Relaxed structures from a DFT study of COS adsorbed on bare Si(100), with buckled dimers (p(2×2))

They can include metastable forms and reference structures, such as a clean host or a free molecule. Learned potentials proposed many of the starting structures, and made any amorphous part.

A slab (CH16OSSi56), relaxed in r2SCAN+rVV10 with the first 32 atoms held:
75
Lattice="10.8715 0 0 0 10.8715 0 0 0 26" pbc="T T F"
H 0.814 0.797 5.007
H 6.227 0.815 5
H 1.92 1.904 5.007
H 7.338 1.927 5
H 3.515 3.532 5.007
H 8.969 3.509 5
H 4.622 4.638 5.007
H 10.08 4.62 5
H 6.25 6.233 5.007
H 0.791 6.251 5
H 7.356 7.339 5.007
H 1.903 7.362 5
H 3.533 8.945 5
H 8.951 8.968 5.007
H 4.644 10.056 5
H 10.057 10.074 5.007
Si 0 0 5.929
Si 5.436 0 5.929
Si 2.718 2.718 5.929
Si 8.154 2.718 5.929
Si 0 5.436 5.929
Si 5.436 5.436 5.929
Si 2.718 8.154 5.929
Si 8.154 8.154 5.929
Si 4.077 1.359 7.287
Si 9.513 1.359 7.287
Si 1.359 4.077 7.287
Si 6.795 4.077 7.287
Si 4.077 6.795 7.287
Si 9.513 6.795 7.287
Si 1.359 9.513 7.287
Si 6.795 9.513 7.287
Si 8.145 0.009 8.646
Si 5.476 2.678 8.644
Si 10.836 2.76 8.641
Si 8.162 5.426 8.642
Si 2.703 5.451 8.647
Si 0.046 8.108 8.644
Si 5.394 8.19 8.641
Si 2.728 10.864 8.642
Si 1.347 1.382 9.912
Si 4.093 4.061 9.907
Si 6.771 6.806 9.913
Si 9.536 9.489 9.906
Si 6.813 1.341 10.095
Si 9.499 4.101 10.082
Si 1.375 6.779 10.108
Si 4.053 9.525 10.082
Si 0 0.002 11.233
Si 2.701 2.743 11.237
Si 5.41 5.452 11.238
Si 8.151 8.153 11.233
Si 8.178 2.712 11.484
Si 10.855 5.436 11.507
Si 2.718 8.169 11.508
Si 5.442 10.847 11.484
Si 4.027 1.421 12.724
Si 6.733 4.127 12.724
Si 9.664 1.36 12.765
Si 1.357 3.949 12.753
Si 4.204 6.796 12.755
Si 9.516 6.955 12.772
Si 6.793 9.361 12.766
Si 1.198 9.509 12.771
Si 1.951 0.711 13.506
Si 7.443 6.203 13.507
Si 8.851 10.174 13.497
Si 3.199 4.952 13.813
Si 4.863 3.29 13.869
Si 0.422 2.31 14.215
Si 5.843 7.731 14.216
Si 10.422 8.603 14.227
C 3.352 4.788 15.757
S 4.681 3.469 16.014
O 2.807 5.32 16.666

A slab (CH16OSSi56), relaxed in r2SCAN+rVV10 with the first 32 atoms held:
75
Lattice="10.8715 0 0 0 10.8715 0 0 0 26" pbc="T T F"
H 0.814 0.797 5.007
H 6.227 0.815 5
H 1.92 1.904 5.007
H 7.338 1.927 5
H 3.515 3.532 5.007
H 8.969 3.509 5
H 4.622 4.638 5.007
H 10.08 4.62 5
H 6.25 6.233 5.007
H 0.791 6.251 5
H 7.356 7.339 5.007
H 1.903 7.362 5
H 3.533 8.945 5
H 8.951 8.968 5.007
H 4.644 10.056 5
H 10.057 10.074 5.007
Si 0 0 5.929
Si 5.436 0 5.929
Si 2.718 2.718 5.929
Si 8.154 2.718 5.929
Si 0 5.436 5.929
Si 5.436 5.436 5.929
Si 2.718 8.154 5.929
Si 8.154 8.154 5.929
Si 4.077 1.359 7.287
Si 9.513 1.359 7.287
Si 1.359 4.077 7.287
Si 6.795 4.077 7.287
Si 4.077 6.795 7.287
Si 9.513 6.795 7.287
Si 1.359 9.513 7.287
Si 6.795 9.513 7.287
Si 5.483 2.66 8.632
Si 10.837 2.762 8.647
Si 2.71 5.444 8.643
Si 8.193 5.417 8.636
Si 0.014 8.116 8.649
Si 5.393 8.205 8.639
Si 2.719 0.013 8.651
Si 8.14 10.868 8.652
Si 1.338 1.399 9.941
Si 4.08 4.012 9.887
Si 6.79 6.804 9.863
Si 9.494 9.47 9.957
Si 6.821 1.335 10.092
Si 9.523 4.102 10.109
Si 1.361 6.782 10.07
Si 4.064 9.563 10.085
Si 5.482 5.385 11.118
Si 10.858 10.866 11.244
Si 2.692 2.757 11.296
Si 8.076 8.118 11.306
Si 2.687 8.189 11.432
Si 5.412 0.049 11.52
Si 8.18 2.702 11.48
Si 0.052 5.429 11.531
Si 4.148 6.684 12.48
Si 6.675 4.059 12.698
Si 9.674 1.376 12.773
Si 4.117 1.591 12.806
Si 9.585 6.949 12.785
Si 6.748 9.437 12.828
Si 1.252 9.56 12.753
Si 1.45 4.013 12.86
Si 2.067 0.759 13.495
Si 7.592 6.026 13.465
Si 8.857 10.194 13.521
Si 3.389 4.983 13.874
Si 5.795 7.529 13.894
Si 0.472 2.294 14.202
Si 10.455 8.645 14.188
Si 5.062 3.241 14.262
C 3.332 6.044 15.522
S 4.856 7.317 15.796
O 2.564 6.019 16.416
